Relaxed structures: amorphous SiO2/HfO2 with an oxide layer of 50% Nd and 50% Ta

Each slab has the added oxide between SiO2 below and HfO2 above. Learned potentials melted, quenched and relaxed it. DFT then relaxed only its middle, for up to 12 steps.

A slab (Hf24Nd4O112Si24Ta4), relaxed in r2SCAN:
168
Lattice="10.5 0 0 0 10.5 0 0 0 30" pbc="T T F"
O 9.397 2.346 5.446
O 0.727 4.237 5.479
O 8.346 4.826 5.453
Si 9.644 3.925 5.848
O 1.41 1.772 5.915
O 10.32 10.194 5.937
O 3.377 3.662 6.123
O 6.551 6.678 6.059
Si 10.37 1.303 6.232
Si 1.814 3.294 6.326
O 2.364 9.515 6.441
Si 7.235 5.285 6.569
O 6.019 4.172 6.714
O 4.699 8.564 6.665
Si 0.819 9.331 6.891
O 4.219 6.012 6.984
Si 4.443 4.417 7.107
Si 5.361 7.169 7.051
O 0.429 7.787 7.22
O 9.6 4.135 7.434
Si 3.451 9.07 7.569
O 9.992 1.498 7.813
O 1.483 3.366 7.924
O 7.773 5.666 8.079
O 2.749 7.837 8.406
O 0.869 9.965 8.392
O 4.112 3.984 8.632
Si 0.24 4.218 8.553
Si 1.226 7.245 8.568
O 5.928 7.349 8.579
O 4.053 10.207 8.572
O 0.948 5.666 8.664
Si 10.428 0.563 9.067
Si 6.951 6.334 9.267
O 8.985 10.456 9.51
O 6.346 0.333 9.868
O 6.05 5.243 10.005
O 0.572 7.734 9.984
Si 4.785 10.367 10.04
O 10.453 3.736 10.068
Si 4.571 4.615 10.068
O 8.007 7.09 10.168
O 0.575 1.225 10.36
Si 7.794 0.148 10.582
O 3.426 5.655 10.587
O 3.943 0.987 10.869
O 4.84 8.978 10.858
Si 0.555 2.646 11.11
O 4.797 3.587 11.295
O 8.079 1.435 11.531
O 2.091 2.8 11.592
Si 0.406 7.614 11.578
Si 7.937 7.754 11.635
O 7.889 9.363 11.552
Si 3.109 1.598 12.111
Si 3.017 6.102 12.102
O 1.378 6.356 12.138
O 9.414 7.269 12.189
O 0.825 8.989 12.225
O 6.491 7.395 12.273
Si 5.132 8.349 12.348
O 10.115 2.763 12.445
O 3.864 7.354 12.566
Si 8.927 1.665 12.891
Si 4.623 3.826 12.891
O 2.372 0.483 12.969
O 3.324 4.843 13.113
O 4.1 2.311 13.286
O 9.771 0.407 13.393
O 8.44 4.817 13.397
O 5.202 9.48 13.46
O 5.81 4.444 13.74
Nd 0.135 4.931 13.948
Ta 0.802 9.842 13.965
O 7.947 2.052 14.112
Si 7.228 5.126 14.385
O 2.297 8.804 14.508
Nd 3.834 0.007 14.855
O 7.209 6.656 14.898
O 1.382 3.504 15.24
O 10.351 8.703 15.171
O 1.453 0.636 15.35
O 1.594 6.251 15.269
O 4.52 6.512 15.633
O 7.349 4.155 15.746
O 9.564 5.697 15.852
Ta 7.623 2.082 15.999
Nd 3.059 4.753 16.143
O 5.679 1.537 16.197
O 9.551 2.787 16.345
Hf 1.601 7.879 16.313
Nd 8.395 7.904 16.316
O 7.909 0.335 16.538
Hf 0.987 2.029 16.628
O 3.396 8.955 16.707
O 6.098 8.769 16.838
Ta 4.644 7.48 17.137
Ta 8.944 4.606 17.175
O 2.74 2.659 17.485
Hf 5.926 0.111 17.59
O 2.807 6.559 17.684
O 7.897 6.056 17.829
O 0.159 7.895 17.817
O 0.412 0.609 17.95
O 7.638 2.996 17.877
O 10.447 4.951 18.301
O 5.287 6.037 18.307
O 4.229 0.509 18.667
O 7.087 0.611 19.062
O 4.058 8.211 19.224
O 7.173 8.218 19.301
Hf 3.489 2.507 19.392
O 0.338 2.746 19.578
O 2.944 4.361 19.641
Hf 3.661 6.205 19.704
Hf 7.216 6.305 19.698
Hf 0.294 0.685 19.839
Hf 7.386 2.59 19.829
Hf 0.253 7.965 19.808
O 5.422 2.69 19.978
O 8.408 4.345 20.063
O 1.589 9.452 20.09
O 9.485 9.521 20.087
Hf 10.47 4.481 20.212
Hf 3.661 9.813 20.236
O 2.306 1.307 20.519
O 1.719 6.6 20.524
O 9.178 6.7 20.541
Hf 7.457 9.734 20.492
O 8.843 1.377 20.655
O 5.469 6.328 20.712
O 5.509 10.107 20.933
O 0.227 2.909 22.222
O 3.733 2.905 22.22
O 7.233 2.907 22.221
O 0.226 8.16 22.235
O 3.732 8.157 22.232
O 7.234 8.159 22.234
O 0.234 0.38 22.421
O 3.735 0.378 22.418
O 7.236 0.379 22.421
O 0.235 5.633 22.428
O 3.735 5.631 22.424
O 7.237 5.632 22.426
Hf 1.984 1.494 22.703
Hf 5.486 1.493 22.703
Hf 8.984 1.497 22.706
Hf 1.985 6.746 22.718
Hf 5.487 6.745 22.717
Hf 8.985 6.749 22.721
Hf 0.235 4.157 23.809
Hf 3.735 4.156 23.806
Hf 7.236 4.156 23.809
Hf 0.234 9.413 23.816
Hf 3.735 9.412 23.813
Hf 7.235 9.411 23.815
O 1.986 0.059 24.234
O 5.484 0.059 24.235
O 8.985 0.06 24.237
O 1.984 2.863 24.174
O 5.485 2.862 24.175
O 8.983 2.864 24.181
O 1.988 5.304 24.24
O 5.485 5.303 24.239
O 8.986 5.305 24.241
O 1.982 8.117 24.188
O 5.484 8.116 24.189
O 8.982 8.117 24.196

A slab (Hf24Nd4O112Si24Ta4), relaxed in r2SCAN:
168
Lattice="10.5 0 0 0 10.5 0 0 0 30" pbc="T T F"
O 9.19 0.723 5.516
O 6.332 1.3 5.496
O 3.861 0.31 5.659
O 1.359 10.039 5.742
O 3.289 8.157 5.923
O 3.444 5.372 6.075
Si 7.74 1.018 6.27
Si 4.929 1.329 6.349
Si 2.856 9.693 6.305
Si 10.483 0.13 6.387
O 4.402 2.863 6.429
Si 3.821 6.833 6.702
O 5.456 6.79 6.719
Si 3.469 4.04 7.025
O 7.414 4.981 6.989
O 1.947 3.514 7.074
O 8.003 7.577 7.085
O 7.447 10.14 7.052
O 9.841 3.925 7.223
O 0.426 1.409 7.258
O 7.867 2.301 7.256
O 9.927 9.384 7.261
Si 6.879 6.454 7.413
Si 0.567 2.962 7.649
Si 8.284 3.799 7.684
Si 8.409 9.022 7.69
O 5.157 0.792 7.883
O 3.045 9.826 7.935
O 3.082 6.84 8.18
O 3.98 4.497 8.53
O 5.314 8.679 8.703
Si 4.472 10.071 8.709
O 6.716 6.516 9.033
O 0.556 2.949 9.267
O 8.104 3.951 9.276
O 8.279 9.181 9.282
Si 3.363 5.802 9.408
Si 5.755 7.553 9.843
O 9.974 0.519 10.248
O 2.109 1.235 10.26
O 4.507 6.639 10.339
O 4.277 10.304 10.277
Si 0.566 1.743 10.352
O 2.236 5.602 10.484
Si 8.859 9.857 10.647
O 5.958 3.927 10.742
Si 7.568 4.15 10.759
Si 3.405 0.847 11.106
O 7.45 0.012 11.265
O 7.821 5.655 11.328
O 6.353 8.144 11.305
O 4.398 2.005 11.584
O 8.313 2.973 11.579
O 9.328 8.619 11.591
O 0.401 2.39 11.852
Si 5.09 3.424 11.995
Si 6.634 9.535 12.263
O 2.84 0.237 12.494
O 3.795 4.207 12.506
Si 9.407 2.444 12.637
Ta 8.244 7.019 12.572
Nd 2.847 6.257 12.662
O 9.862 6.223 12.966
O 5.311 10.103 12.995
O 9.229 0.921 13.105
O 6.077 3.426 13.27
O 7.648 8.958 13.397
O 1.38 4.655 13.504
Nd 2.366 2.624 13.613
O 9.574 3.605 13.743
Si 3.834 10.174 13.712
Si 10.388 5.037 13.969
O 7.404 6.333 14.033
O 3.338 8.662 13.988
O 1.446 7.043 14.264
Ta 9.487 9.879 14.441
O 0.882 9.611 14.54
O 4.516 5.774 14.794
O 3.502 0.685 14.893
Si 1.936 8.381 14.92
Ta 5.559 4.096 15.031
O 4.174 3.033 15.43
O 10.077 5.381 15.524
O 9.088 8.429 15.468
O 1.564 2.747 15.641
O 9.261 0.683 15.661
O 7.073 2.948 15.655
Nd 7.902 6.704 16.373
O 2.513 8.198 16.434
O 5.945 5.022 16.744
Hf 4.189 6.478 16.736
O 5.927 7.818 16.727
O 6.847 0.301 16.829
Hf 2.983 1.673 16.828
Ta 8.112 1.846 16.771
Hf 0.658 4.182 16.822
O 9.549 3.054 17.049
O 2.624 5.16 16.958
O 1.615 0.373 17.415
O 4.147 0.01 17.604
Hf 5.899 9.541 17.921
O 1.614 2.853 18.122
O 9.072 0.596 18.333
O 7.334 2.606 18.41
O 4.205 2.735 18.368
O 4.086 7.968 18.417
Hf 2.491 9.361 18.368
O 4.45 5.435 18.626
O 7.784 5.659 18.558
O 8.029 8.594 18.585
O 0.715 5.36 18.683
O 0.324 8.858 18.789
Hf 6.246 4.317 18.851
Hf 2.721 4.309 18.994
Si 9.32 9.567 19.004
O 6.035 0.318 19.638
Nd 0.713 1.458 19.767
O 2.799 0.246 19.868
Hf 4.362 1.49 20.026
Hf 0.85 6.871 20.044
Hf 7.844 1.449 20.09
Hf 4.303 6.86 20.131
Hf 7.585 6.992 20.071
O 6.063 5.601 20.423
O 2.578 5.686 20.433
O 2.425 8.152 20.358
O 9.36 2.691 20.513
O 2.654 2.889 20.524
O 6.016 2.857 20.508
O 9.488 7.446 20.544
O 5.951 8.151 20.456
O 9.217 10.254 20.491
O 0.736 1.651 22.176
O 4.233 1.652 22.178
O 7.735 1.651 22.177
O 0.737 6.902 22.18
O 4.234 6.901 22.181
O 7.732 6.903 22.181
O 0.734 4.173 22.369
O 4.234 4.174 22.374
O 7.735 4.174 22.372
O 0.734 9.423 22.372
O 4.237 9.426 22.37
O 7.733 9.423 22.375
Hf 2.483 3.055 22.662
Hf 5.984 3.056 22.662
Hf 9.484 3.055 22.661
Hf 2.485 8.306 22.665
Hf 5.983 8.304 22.667
Hf 9.484 8.305 22.666
Hf 0.735 0.39 23.758
Hf 4.236 0.39 23.759
Hf 7.735 0.389 23.76
Hf 0.735 5.639 23.759
Hf 4.234 5.639 23.763
Hf 7.734 5.639 23.761
O 2.483 1.679 24.134
O 5.985 1.674 24.129
O 9.484 1.675 24.13
O 2.484 6.93 24.137
O 5.981 6.925 24.137
O 9.484 6.926 24.135
O 2.481 4.488 24.188
O 5.985 4.484 24.191
O 9.485 4.486 24.189
O 2.486 9.74 24.187
O 5.983 9.733 24.196
O 9.485 9.736 24.192

A slab (Hf24Nd4O112Si24Ta4), relaxed in r2SCAN:
168
Lattice="10.5 0 0 0 10.5 0 0 0 30" pbc="T T F"
O 3.067 4.83 5.464
O 4.667 7.1 5.532
O 5.625 4.54 5.584
O 2.52 8.545 5.659
O 5.421 1.825 5.845
O 1.335 2.779 5.873
O 0.708 10.421 5.916
Si 4.436 5.567 5.978
O 0.04 7.7 5.994
O 4.965 9.688 5.977
O 9.241 5.176 6.104
O 7.597 3.036 6.343
Si 4.02 8.399 6.268
O 3.071 0.876 6.365
Si 5.995 3.208 6.449
Si 1.106 8.886 6.376
Si 1.522 1.25 6.479
Si 2.011 4.146 6.506
Si 4.64 0.647 6.61
Si 10.241 6.297 6.772
O 1.077 5.396 6.96
Si 8.636 4.002 7.074
O 4.352 5.691 7.599
O 9.753 3.099 7.815
O 2.792 3.655 7.859
O 3.855 8.33 7.898
O 1.115 1.322 8.024
O 5.402 3.393 7.973
O 1.316 8.785 8.003
O 5.012 0.699 8.194
O 7.817 4.798 8.23
O 9.558 6.74 8.191
Si 4.153 4.334 8.458
Si 10.461 2.067 8.832
Si 2.661 8.774 8.92
Si 8.626 5.834 9.16
O 9.42 1.215 9.646
O 3.103 10.152 9.624
Si 4.479 0.497 9.73
O 0.792 3.031 9.854
O 7.72 6.954 9.88
O 4.067 4.504 10.054
O 2.259 7.752 10.116
O 8.659 9.465 10.204
O 9.325 4.955 10.303
O 4.213 1.96 10.358
Si 8.566 7.997 10.791
Si 9.418 0.216 10.939
O 10.124 7.501 10.934
O 5.414 10.324 10.915
O 1.373 5.474 10.954
Si 3.852 3.304 11.13
Si 1.165 7.063 11.084
Si 1.039 3.89 11.168
O 0.384 10.333 11.498
O 2.404 3.28 11.814
Si 8.969 4.527 11.845
O 7.68 3.644 11.91
O 8.534 0.793 12.127
O 7.684 8.069 12.136
O 10.36 3.742 12.264
O 4.876 3.517 12.389
O 5.066 8.132 12.508
Si 5.006 9.76 12.455
O 1.558 7.519 12.638
Nd 6.81 1.879 12.832
O 6.059 5.827 12.758
O 8.848 5.824 12.797
O 3.574 10.337 12.845
Si 6.448 7.393 12.928
Nd 1.47 9.861 13.326
Si 4.936 4.852 13.366
O 3.492 5.578 13.396
O 6.183 10.196 13.491
Ta 2.005 6.459 14.277
O 7.034 7.529 14.459
O 0.27 5.96 14.669
Hf 8.755 6.24 14.712
O 5.309 4.298 14.838
O 7.667 1.701 15.017
O 10.108 9.851 15.002
O 2.289 7.957 15.253
O 8.18 4.526 15.434
Nd 7.434 9.711 15.425
O 0.076 3.013 15.835
O 2.529 5.289 15.888
O 5.231 0.137 16.001
O 2.085 0.237 16.028
Ta 8.701 2.845 16.072
O 8.976 7.55 16.212
O 3.192 2.582 16.513
Hf 4.537 4.773 16.625
Ta 0.363 10.284 16.645
O 4.821 6.734 16.814
Hf 1.631 3.709 16.925
Ta 3.857 0.686 16.972
O 9.277 0.937 16.953
O 0.476 8.664 17.611
Nd 2.424 7.2 17.66
O 8.258 3.211 17.875
O 7.349 8.615 18.009
Hf 9.318 7.262 18.129
O 3.678 9.657 18.145
O 3.061 4.655 18.188
O 0.39 5.899 18.216
O 4.841 1.671 18.306
O 5.606 4.75 18.288
O 7.779 6.001 18.438
O 0.631 0.555 18.537
Hf 6.008 7.023 18.498
O 0.693 3.163 18.631
O 7.415 0.936 18.907
Hf 9.498 1.793 18.952
O 4.076 6.93 19.326
Si 5.988 1.594 19.431
O 9.328 8.536 19.738
Hf 7.578 4.475 19.861
Hf 4.14 4.967 19.911
O 2.019 8.21 19.859
Hf 7.547 9.585 19.89
Hf 0.387 4.688 19.974
O 5.873 8.448 20.042
Hf 0.671 9.658 20.022
O 6.128 3.018 20.138
Hf 3.834 9.113 20.125
O 9.239 3.285 20.255
O 2.408 0.157 20.536
O 5.622 0.393 20.472
O 9.368 0.439 20.48
O 2.238 5.37 20.527
O 5.997 5.743 20.496
O 9.28 5.77 20.472
O 0.566 4.456 22.125
O 4.063 4.454 22.126
O 7.563 4.455 22.125
O 0.565 9.706 22.123
O 4.063 9.704 22.124
O 7.565 9.705 22.122
O 0.566 1.733 22.318
O 4.065 1.732 22.319
O 7.564 1.732 22.317
O 0.565 6.982 22.319
O 4.065 6.981 22.321
O 7.566 6.981 22.317
Hf 2.314 0.619 22.608
Hf 5.814 0.619 22.607
Hf 9.315 0.62 22.606
Hf 2.314 5.868 22.61
Hf 5.814 5.868 22.61
Hf 9.315 5.869 22.609
Hf 0.566 3.204 23.707
Hf 4.065 3.204 23.709
Hf 7.565 3.204 23.708
Hf 0.565 8.456 23.708
Hf 4.066 8.454 23.709
Hf 7.565 8.455 23.705
O 2.316 2.057 24.132
O 5.815 2.059 24.132
O 9.314 2.057 24.131
O 2.312 4.499 24.085
O 5.814 4.5 24.084
O 9.315 4.498 24.081
O 2.315 7.308 24.134
O 5.816 7.31 24.131
O 9.315 7.308 24.133
O 2.313 9.749 24.082
O 5.816 9.75 24.081
O 9.313 9.749 24.079

A slab (Hf24Nd4O112Si24Ta4), relaxed in r2SCAN:
168
Lattice="10.5 0 0 0 10.5 0 0 0 30" pbc="T T F"
O 4.816 9.271 5.43
O 5.303 1.534 5.557
O 7.318 10.379 5.642
O 2.946 6.941 5.654
O 1.127 8.597 5.745
O 5.71 4.229 5.858
Si 5.718 0.02 6.004
O 1.994 0.681 6.074
O 5.503 6.865 6.138
Si 4.252 7.87 6.146
O 0.053 6.23 6.221
Si 1.434 7.113 6.339
O 9.991 10.393 6.348
Si 5.011 2.874 6.439
O 3.381 3.003 6.405
O 7.854 5.862 6.356
O 0.699 2.908 6.514
O 8.59 2.023 6.631
Si 6.28 5.552 6.645
Si 1.025 9.971 6.573
Si 8.499 0.38 6.654
Si 2.096 2.129 6.83
Si 9.253 5.872 7.189
Si 9.8 2.844 7.361
O 5.594 0.103 7.627
O 3.852 8.416 7.613
O 9.397 4.352 7.727
O 5.571 2.79 7.983
O 1.685 7.072 7.959
O 1.512 9.627 8.103
O 8.112 10.235 8.097
O 6.005 5.307 8.246
O 2.183 1.842 8.434
O 9.069 6.907 8.452
Si 2.499 8.381 8.495
O 10.091 1.973 8.698
Si 6.66 10.375 8.809
Si 5.738 3.947 9.122
Si 1.033 2.162 9.553
O 4.181 4.202 9.642
O 6.825 1.204 9.73
O 1.471 3.673 9.975
Si 9.152 6.635 10.041
O 6.349 9.293 10.031
O 2.558 8.323 10.101
O 6.813 3.949 10.247
O 7.637 7.116 10.428
Si 2.841 4.377 10.542
O 0.038 7.327 10.476
O 9.191 5.121 10.596
O 1.17 1.236 10.891
O 2.362 5.885 10.853
Si 1.584 7.307 11.012
Si 7.429 1.57 11.195
O 8.626 2.669 11.245
Si 6.839 8.231 11.248
Si 8.051 4.206 11.292
O 3.321 3.608 11.88
Nd 4.502 0.307 12.018
O 8.066 0.298 11.979
O 6.093 1.95 12.023
O 5.385 8.092 12.02
Si 1.233 1.028 12.541
O 1.469 7.84 12.488
O 7.877 8.339 12.511
O 7.465 4.653 12.689
O 2.412 10.476 12.937
O 10.371 0.439 13.124
O 1.535 2.44 13.307
Si 8.798 0.638 13.428
Si 3.006 3.141 13.395
O 4.11 1.989 13.734
Si 5.147 8.22 13.699
O 5.303 9.85 13.863
O 8.289 1.974 14.088
Nd 6.416 3.14 14.067
O 3.638 7.927 14.137
O 3.18 4.357 14.405
O 6.322 7.304 14.394
Ta 8.281 8.117 14.388
Hf 1.677 8.341 14.402
O 8.519 9.944 14.505
O 10.091 7.593 14.671
Nd 3.742 0.315 15.617
O 1.667 6.76 15.61
O 8.615 5.814 15.912
O 6.045 4.403 16.031
O 1.77 9.634 15.978
O 5.431 1.839 16.184
Hf 3.029 5.329 16.165
O 7.759 8.188 16.185
Ta 10.35 6.287 16.425
O 4.565 6.47 16.413
O 0.917 4.655 16.516
Hf 6.495 6.485 16.529
O 4.939 9.302 16.648
O 3.445 3.55 17.232
Ta 5.354 3.194 17.359
O 10.456 7.858 17.598
O 3.201 0.268 18.145
O 7.114 2.657 18.127
Nd 8.399 9.336 18.098
O 10.327 0.12 18.236
O 2.64 5.714 18.229
O 6.314 7.807 18.168
O 6.858 5.332 18.258
O 9.998 5.491 18.328
Hf 1.48 9.38 18.34
O 6.474 0.03 18.409
O 10.102 2.936 18.397
O 3.204 8.264 18.377
Ta 4.917 9.263 18.496
Hf 1.295 4.197 18.565
Hf 8.442 4.017 18.825
O 4.894 2.487 19.279
O 1.686 2.609 19.718
Hf 3.249 1.373 19.834
Hf 6.728 1.42 19.827
Hf 10.189 1.406 19.793
Hf 3.186 6.781 19.839
O 8.416 7.806 19.781
Hf 6.534 6.617 19.867
Hf 10.127 6.82 19.91
O 1.269 7.958 19.882
O 4.917 7.964 20.101
O 1.47 0.079 20.206
O 8.453 0.162 20.213
O 4.855 0.083 20.3
O 8.405 2.637 20.264
O 1.255 5.311 20.309
O 4.837 5.453 20.287
O 8.376 5.338 20.368
O 3.137 1.254 21.944
O 6.633 1.251 21.946
O 10.138 1.25 21.95
O 3.139 6.504 21.952
O 6.635 6.5 21.955
O 10.134 6.5 21.955
O 3.132 3.977 22.147
O 6.633 3.976 22.146
O 10.138 3.973 22.145
O 3.133 9.229 22.15
O 6.636 9.223 22.145
O 10.135 9.224 22.141
Hf 1.385 5.089 22.439
Hf 4.884 5.091 22.44
Hf 8.387 5.09 22.437
Hf 1.384 10.34 22.431
Hf 4.886 10.338 22.432
Hf 8.384 10.339 22.431
Hf 3.134 2.501 23.532
Hf 6.633 2.503 23.53
Hf 10.135 2.504 23.532
Hf 3.134 7.754 23.536
Hf 6.636 7.752 23.537
Hf 10.135 7.756 23.534
O 1.392 1.208 23.904
O 4.886 1.208 23.904
O 8.378 1.211 23.902
O 1.391 6.461 23.908
O 4.885 6.457 23.914
O 8.387 6.46 23.91
O 1.383 3.648 23.965
O 4.881 3.648 23.96
O 8.386 3.65 23.957
O 1.38 8.901 23.959
O 4.886 8.898 23.958
O 8.386 8.902 23.958

A slab (Hf24Nd4O112Si24Ta4), relaxed in r2SCAN:
168
Lattice="10.5 0 0 0 10.5 0 0 0 30" pbc="T T F"
O 3.835 1.949 5.446
O 5.42 7.312 5.445
O 4.566 9.791 5.528
O 7.179 9.641 5.606
O 4.214 4.76 5.693
O 2.009 0.063 5.88
O 0.617 8.298 5.937
O 9.753 10.49 5.938
O 2.869 7.014 5.984
Si 5.799 8.831 6.011
Si 3.579 0.453 6.089
O 0.619 5.64 6.072
Si 4.319 6.324 6.188
O 7.817 1.751 6.295
Si 3.627 3.347 6.292
Si 8.202 0.136 6.418
Si 0.658 9.84 6.434
O 2.006 3.444 6.47
Si 1.352 7.005 6.532
O 9.778 3.491 6.58
Si 0.667 4.243 6.902
Si 8.435 2.931 7.28
O 5.976 8.555 7.604
O 3.978 0.544 7.667
O 4.425 3.103 7.688
O 7.401 4.099 7.803
O 4.625 6.351 7.791
O 0.725 9.852 8.043
O 8.092 10.269 8.013
O 1.272 7.04 8.166
Si 4.677 1.736 8.526
O 0.771 4.534 8.501
O 8.822 2.155 8.647
Si 5.634 7.336 8.617
O 6.238 1.427 8.85
Si 7.788 0.97 9.061
O 6.863 6.361 9.067
Si 7.055 4.766 9.236
Si 0.952 5.922 9.302
Si 1.115 9.89 9.605
O 5.71 4.163 9.822
O 5.006 8.061 9.932
O 1.379 0.929 10.044
O 4.076 2.15 9.993
O 2.43 8.983 10.004
O 2.254 5.728 10.201
O 10.192 6.327 10.211
O 8.261 4.602 10.283
O 10.31 9.34 10.398
O 8.112 0.343 10.555
Si 4.831 3.313 10.874
Si 3.715 8.562 10.886
Si 8.969 5.795 11.143
O 0.209 3.012 11.326
Si 1.077 1.613 11.506
Si 9.405 10.175 11.469
O 3.93 4.425 11.629
Si 2.92 5.679 11.653
O 8.005 6.932 11.685
O 3.53 7.224 11.827
O 4.355 9.694 11.822
O 5.788 2.57 11.915
Nd 6.623 8.807 11.947
O 10.392 0.706 12.182
O 2.342 1.628 12.467
O 9.522 5.044 12.504
Si 9.748 3.416 12.602
O 8.696 9.336 12.606
O 8.294 2.711 12.797
O 1.965 5.644 12.928
Si 6.723 2.531 13.274
O 0.697 7.943 13.626
Nd 3.808 0.498 13.844
O 6.3 1.07 13.883
O 0.194 3.085 13.859
O 6.553 8.063 13.973
Nd 8.949 7.335 14.13
O 6.272 3.744 14.25
Ta 2.215 7.126 14.191
O 2.981 3.577 14.283
O 3.439 8.63 14.465
Si 1.575 2.894 14.642
O 4.157 6.133 14.67
O 1.899 1.367 15.216
Hf 4.56 4.201 15.278
Hf 5.201 7.728 15.413
O 4.717 2.078 15.66
O 1.54 6.44 15.777
O 9.226 8.612 15.9
O 8.076 1.092 16.009
O 9.366 5.596 16.041
O 6.622 6.273 16.016
O 5.469 9.816 15.957
O 1.108 3.525 16.11
Ta 6.166 0.998 16.219
Hf 9.189 10.223 16.87
O 3.847 4.397 17.148
Hf 0.581 5.294 17.073
Hf 1.671 1.786 17.233
O 4.108 7.666 17.203
Ta 7.842 5.666 17.328
O 0.423 0.349 17.821
O 7.169 4.008 17.771
O 6.062 1.363 18.056
O 3.275 1.825 18.21
O 7.947 9.84 18.269
O 1.208 3.39 18.51
O 1.674 6.481 18.5
O 9.69 5.789 18.572
O 7.096 6.803 18.572
Ta 3.299 7.753 18.829
O 2.632 9.594 18.774
Hf 3.37 4.025 18.983
O 4.111 5.919 19.534
Hf 6.937 3.036 19.603
Nd 4.522 0.575 19.704
O 8.952 3.201 19.73
O 4.84 3.053 19.782
O 4.736 8.398 19.858
O 9.93 8.535 19.921
Hf 0.954 9.953 19.986
Hf 0.381 6.572 20.102
O 9.848 0.745 20.219
Hf 0.221 2.755 20.246
Hf 5.963 6.665 20.184
Hf 8.274 9.891 20.169
O 7.015 1.099 20.553
O 1.859 1.229 20.608
O 1.374 4.709 20.628
O 6.851 4.817 20.607
O 1.822 8.043 20.606
O 7.196 8.257 20.743
O 0.456 2.962 22.297
O 5.702 2.978 22.295
O 0.46 6.465 22.298
O 5.705 6.467 22.296
O 0.453 9.971 22.291
O 5.703 9.965 22.288
O 2.98 2.972 22.495
O 8.23 2.971 22.49
O 2.983 6.469 22.491
O 8.235 6.465 22.485
O 2.98 9.97 22.483
O 8.227 9.967 22.494
Hf 1.865 1.219 22.777
Hf 7.118 1.22 22.777
Hf 1.867 4.72 22.783
Hf 7.114 4.72 22.78
Hf 1.867 8.22 22.775
Hf 7.116 8.214 22.776
Hf 4.451 2.971 23.881
Hf 9.701 2.967 23.879
Hf 4.452 6.47 23.881
Hf 9.7 6.465 23.878
Hf 4.451 9.969 23.871
Hf 9.703 9.966 23.876
O 5.743 1.221 24.244
O 0.495 8.222 24.245
O 5.745 8.22 24.248
O 0.494 1.214 24.251
O 3.304 1.218 24.302
O 8.554 1.22 24.304
O 0.494 4.715 24.253
O 3.304 4.723 24.312
O 5.745 4.722 24.255
O 8.553 4.72 24.307
O 3.304 8.223 24.302
O 8.554 8.212 24.304
